Relaxed structures: Fm-3m NaCl(100) on Cc Cu2SiSe3(010)

8 cells of NaCl(100) on 3 of Cu2SiSe3(010), with [01-1] along [101]; the film is strained by +3.2% and −0.9% in the plane and −0.2% along its normal. The learned potential PET-MAD placed the film on the substrate, for up to three pairs of terminations. DFT then relaxed up to 6 Å on each side of the interface, with the rest of the substrate held and the rest of the film rigid, and the same atoms of each slab alone.

The interface (56 Cl, 48 Cu, 56 Na, 72 Se and 24 Si atoms), relaxed in r2SCAN+rVV10:
256
Lattice="-4.5452 6.3166 0 -15.4141 -6.3166 0 0 0 56" pbc="T T F"
Se -17.592 -0.908 7.234
Se -10.939 -0.908 7.234
Se -4.286 -0.908 7.234
Se -15.346 -3.877 7.392
Se -13.238 2.44 7.392
Se -6.585 2.44 7.392
Si -17.223 -2.92 8.088
Si -10.57 -2.92 8.088
Si -8.462 3.396 8.088
Cu -14.851 -6.053 8.238
Cu -12.743 0.263 8.238
Cu -6.09 0.263 8.238
Cu -16.703 -0.162 9.333
Cu -10.049 -0.162 9.333
Cu -3.396 -0.162 9.333
Se -12.015 -4.019 9.386
Se -9.907 2.298 9.386
Se -3.254 2.298 9.386
Cu -14.309 -3.243 9.479
Cu -12.201 3.074 9.479
Cu -5.548 3.074 9.479
Se -14.34 -0.817 9.605
Se -7.686 -0.816 9.605
Se -5.579 5.5 9.605
Cu -11.051 -3.156 11.394
Se -17.68 -0.764 11.448
Se -11.027 -0.764 11.448
Se -4.374 -0.764 11.448
Si -13.204 -0.161 11.422
Si -6.551 -0.161 11.422
Cu -8.943 3.161 11.394
Cu -2.29 3.161 11.394
Si -4.443 6.156 11.422
Se -15.406 -4.074 11.502
Se -13.298 2.242 11.502
Se -6.645 2.242 11.502
Se -14.359 -0.912 13.346
Se -7.706 -0.912 13.346
Se -5.598 5.404 13.346
Se -12.065 -3.931 13.415
Si -14.235 -3.311 13.417
Cu -16.632 -0.002 13.441
Cu -9.979 -0.002 13.441
Cu -3.326 -0.002 13.441
Se -9.957 2.386 13.415
Se -3.304 2.386 13.415
Si -12.127 3.006 13.417
Si -5.474 3.006 13.417
Se -15.375 -3.958 15.255
Cu -19.905 -0.017 15.289
Cu -13.252 -0.017 15.289
Cu -6.598 -0.017 15.289
Se -13.267 2.358 15.255
Se -6.614 2.358 15.255
Cu -17.632 -3.175 15.405
Cu -10.979 -3.175 15.405
Se -17.647 -0.8 15.44
Se -10.994 -0.8 15.44
Se -4.341 -0.8 15.44
Cu -8.871 3.141 15.405
Se -12.087 -4.071 17.349
Cu -14.36 -3.161 17.253
Se -14.338 -0.773 17.279
Se -7.684 -0.773 17.279
Si -16.508 -0.152 17.278
Si -9.854 -0.152 17.278
Si -3.201 -0.152 17.278
Se -9.979 2.246 17.349
Se -3.326 2.246 17.349
Cu -12.252 3.156 17.253
Cu -5.599 3.156 17.253
Se -5.577 5.544 17.279
Se -17.686 -0.912 19.189
Se -11.033 -0.912 19.189
Se -4.38 -0.912 19.189
Se -15.392 -3.931 19.258
Si -17.562 -3.311 19.259
Si -10.909 -3.311 19.259
Cu -13.306 -0.002 19.284
Cu -6.653 -0.002 19.284
Se -13.284 2.386 19.258
Se -6.63 2.386 19.258
Si -8.801 3.006 19.259
Cu -4.545 6.314 19.284
Se -12.048 -3.958 21.097
Cu -16.578 -0.017 21.132
Cu -9.925 -0.017 21.132
Cu -3.272 -0.017 21.132
Se -9.94 2.358 21.097
Se -3.287 2.358 21.097
Cu -14.305 -3.175 21.248
Cu -12.198 3.141 21.248
Cu -5.544 3.141 21.248
Se -14.32 -0.8 21.283
Se -7.667 -0.8 21.283
Se -5.56 5.517 21.283
Cu -11.033 -3.161 23.096
Se -17.664 -0.773 23.122
Se -11.011 -0.773 23.122
Se -4.358 -0.773 23.122
Si -19.834 -0.152 23.121
Si -13.181 -0.152 23.121
Si -6.528 -0.152 23.121
Cu -8.925 3.156 23.096
Cu -2.272 3.156 23.096
Se -15.413 -4.071 23.191
Se -13.305 2.246 23.191
Se -6.652 2.246 23.191
Se -14.345 -0.916 25.049
Se -5.595 5.411 25.041
Se -12.077 -3.922 25.085
Si -14.252 -3.308 25.091
Se -7.698 -0.926 25.052
Cu -16.62 -0.007 25.148
Se -9.968 2.343 25.088
Se -3.309 2.406 25.092
Si -12.133 2.983 25.109
Si -5.49 2.998 25.103
Cu -9.998 -0.049 25.179
Cu -3.33 0.018 25.152
Se -15.422 -3.884 26.925
Se -13.241 2.199 26.93
Se -6.628 2.344 26.926
Cu -6.601 -0.044 27.04
Cu -15.417 -6.283 27.06
Se -4.344 -0.869 27.128
Cu -13.125 -0.255 27.08
Cu -8.919 3.048 27.116
Cu -2.319 3.159 27.142
Se -10.888 -1.034 27.161
Se -17.68 -0.745 27.156
Cu -11.033 -3.531 27.277
Si -16.175 0.542 28.23
Cu -13.946 -2.661 28.294
Cu -5.059 3.4 28.327
Si -2.859 0.223 28.373
Cu -11.825 3.284 28.467
Si -9.756 -0.056 28.885
Se -7.615 -0.783 29.079
Se -14.392 -0.513 29.116
Se -9.842 2.2 29.124
Se -5.531 5.575 29.125
Se -3.183 2.283 29.199
Se -12.206 -3.898 29.32
Cl -10.689 -0.698 30.77
Na -10.811 -3.28 32.02
Cl -4.543 -0.974 32.033
Na -7.211 -0.653 31.988
Na -13.262 0.135 31.97
Na -9.632 2.713 32.002
Na -16.321 -2.297 32.142
Na -4.121 1.764 32.126
Cl -6.93 2.104 32.095
Cl -12.534 2.858 32.057
Cl -3.633 4.489 32.131
Na -6.36 4.886 32.112
Na -14.085 -5.399 32.153
Cl -13.544 -2.621 32.194
Cl -15.926 0.428 32.274
Cl -1.358 1.325 32.252
Cl -10.72 -2.984 34.83
Na -4.645 -1.041 34.83
Cl -7.492 -0.67 34.791
Cl -12.957 0.131 34.821
Na -6.928 2.11 34.834
Cl -9.74 2.457 34.797
Na -12.512 2.881 34.811
Cl -14.024 -5.396 34.945
Na -13.538 -2.647 34.887
Cl -16.298 -2.248 34.944
Na -15.809 0.501 34.929
Na -1.387 1.309 34.92
Cl -4.181 1.701 34.91
Na -3.651 4.476 34.871
Cl -6.445 4.848 34.907
Na -10.235 -0.272 34.981
Na -14.024 -5.402 37.657
Na -10.738 -3.034 37.657
Cl -13.517 -2.639 37.657
Na -16.296 -2.244 37.657
Cl -4.674 -1.059 37.657
Na -7.453 -0.665 37.657
Cl -10.232 -0.27 37.657
Na -13.011 0.125 37.657
Cl -15.79 0.52 37.657
Cl -1.389 1.309 37.657
Na -4.168 1.704 37.657
Cl -6.946 2.099 37.657
Na -9.725 2.494 37.657
Cl -12.504 2.888 37.657
Cl -3.661 4.468 37.657
Na -6.44 4.862 37.657
Cl -14.024 -5.402 40.426
Cl -10.738 -3.034 40.426
Na -13.517 -2.639 40.426
Cl -16.296 -2.244 40.426
Na -4.674 -1.059 40.426
Cl -7.453 -0.665 40.426
Na -10.232 -0.27 40.426
Cl -13.011 0.125 40.426
Na -15.79 0.52 40.426
Na -1.389 1.309 40.426
Cl -4.168 1.704 40.426
Na -6.946 2.099 40.426
Cl -9.725 2.494 40.426
Na -12.504 2.888 40.426
Na -3.661 4.468 40.426
Cl -6.44 4.862 40.426
Na -14.024 -5.402 43.195
Na -10.738 -3.034 43.195
Cl -13.517 -2.639 43.195
Na -16.296 -2.244 43.195
Cl -4.674 -1.059 43.195
Na -7.453 -0.665 43.195
Cl -10.232 -0.27 43.195
Na -13.011 0.125 43.195
Cl -15.79 0.52 43.195
Cl -1.389 1.309 43.195
Na -4.168 1.704 43.195
Cl -6.946 2.099 43.195
Na -9.725 2.494 43.195
Cl -12.504 2.888 43.195
Cl -3.661 4.468 43.195
Na -6.44 4.862 43.195
Cl -14.021 -5.402 45.953
Cl -10.736 -3.034 45.953
Na -13.504 -2.632 45.982
Cl -16.294 -2.244 45.953
Na -4.661 -1.053 45.982
Cl -7.451 -0.665 45.953
Na -10.219 -0.263 45.982
Cl -13.009 0.125 45.953
Na -15.777 0.526 45.982
Na -1.375 1.316 45.982
Cl -4.165 1.704 45.953
Na -6.933 2.106 45.982
Cl -9.723 2.493 45.953
Na -12.491 2.895 45.982
Na -3.648 4.474 45.982
Cl -6.438 4.862 45.953
Na -14.018 -5.401 48.68
Na -10.733 -3.032 48.68
Na -16.291 -2.243 48.68
Na -7.447 -0.664 48.68
Na -13.005 0.126 48.68
Na -4.162 1.705 48.68
Na -9.72 2.495 48.68
Na -6.435 4.863 48.68
Cl -13.513 -2.64 48.783
Cl -4.67 -1.061 48.783
Cl -10.228 -0.271 48.783
Cl -15.786 0.518 48.783
Cl -1.384 1.308 48.783
Cl -6.942 2.098 48.783
Cl -12.5 2.887 48.783
Cl -3.657 4.466 48.783

The strained slab of Fm-3m NaCl(100) alone (56 Cl and 56 Na atoms), relaxed in r2SCAN+rVV10:
112
Lattice="-4.5452 6.3166 0 -15.4141 -6.3166 0 0 0 30.24" pbc="T T F"
Cl -13.512 -2.642 6.765
Cl -4.667 -1.062 6.769
Cl -10.235 -0.272 6.766
Cl -15.785 0.518 6.764
Cl -1.384 1.306 6.765
Cl -6.943 2.094 6.768
Cl -12.499 2.883 6.769
Cl -3.657 4.464 6.766
Na -14.018 -5.404 6.869
Na -10.733 -3.038 6.873
Na -16.291 -2.247 6.869
Na -7.45 -0.666 6.875
Na -13.007 0.122 6.874
Na -4.162 1.701 6.871
Na -9.72 2.486 6.874
Na -6.435 4.86 6.871
Cl -14.022 -5.405 9.591
Cl -10.738 -3.039 9.594
Na -13.514 -2.641 9.557
Cl -16.294 -2.247 9.592
Na -4.67 -1.062 9.557
Cl -7.451 -0.669 9.595
Na -10.229 -0.273 9.55
Cl -13.011 0.121 9.594
Na -15.788 0.517 9.557
Na -1.385 1.306 9.557
Cl -4.165 1.702 9.593
Na -6.942 2.097 9.559
Cl -9.724 2.49 9.594
Na -12.5 2.886 9.561
Na -3.658 4.465 9.556
Cl -6.438 4.859 9.593
Na -14.025 -5.404 12.35
Na -10.74 -3.036 12.35
Cl -13.519 -2.641 12.35
Na -16.298 -2.246 12.35
Cl -4.675 -1.062 12.35
Na -7.454 -0.667 12.35
Cl -10.233 -0.272 12.35
Na -13.012 0.123 12.35
Cl -15.791 0.517 12.35
Cl -1.39 1.307 12.35
Na -4.169 1.702 12.35
Cl -6.948 2.097 12.35
Na -9.727 2.491 12.35
Cl -12.506 2.886 12.35
Cl -3.663 4.465 12.35
Na -6.442 4.86 12.35
Cl -14.025 -5.404 15.119
Cl -10.74 -3.036 15.119
Na -13.519 -2.641 15.119
Cl -16.298 -2.246 15.119
Na -4.675 -1.062 15.119
Cl -7.454 -0.667 15.119
Na -10.233 -0.272 15.119
Cl -13.012 0.123 15.119
Na -15.791 0.517 15.119
Na -1.39 1.307 15.119
Cl -4.169 1.702 15.119
Na -6.948 2.097 15.119
Cl -9.727 2.491 15.119
Na -12.506 2.886 15.119
Na -3.663 4.465 15.119
Cl -6.442 4.86 15.119
Na -14.025 -5.404 17.888
Na -10.74 -3.036 17.888
Cl -13.519 -2.641 17.888
Na -16.298 -2.246 17.888
Cl -4.675 -1.062 17.888
Na -7.454 -0.667 17.888
Cl -10.233 -0.272 17.888
Na -13.012 0.123 17.888
Cl -15.791 0.517 17.888
Cl -1.39 1.307 17.888
Na -4.169 1.702 17.888
Cl -6.948 2.097 17.888
Na -9.727 2.491 17.888
Cl -12.506 2.886 17.888
Cl -3.663 4.465 17.888
Na -6.442 4.86 17.888
Cl -14.023 -5.405 20.645
Cl -10.738 -3.036 20.645
Cl -16.296 -2.247 20.645
Cl -7.452 -0.667 20.645
Cl -13.01 0.122 20.645
Cl -4.167 1.701 20.645
Cl -9.725 2.491 20.645
Cl -6.439 4.86 20.645
Na -13.506 -2.634 20.675
Na -4.662 -1.055 20.675
Na -10.22 -0.266 20.675
Na -15.778 0.524 20.675
Na -1.377 1.314 20.675
Na -6.935 2.103 20.675
Na -12.493 2.893 20.675
Na -3.65 4.472 20.675
Na -14.02 -5.403 23.372
Na -10.734 -3.035 23.372
Na -16.292 -2.245 23.372
Na -7.449 -0.666 23.372
Na -13.007 0.124 23.372
Na -4.163 1.703 23.372
Na -9.722 2.492 23.372
Na -6.436 4.861 23.372
Cl -13.514 -2.642 23.476
Cl -4.671 -1.063 23.476
Cl -10.229 -0.273 23.476
Cl -15.787 0.516 23.476
Cl -1.386 1.306 23.476
Cl -6.944 2.095 23.476
Cl -12.502 2.885 23.476
Cl -3.658 4.464 23.476
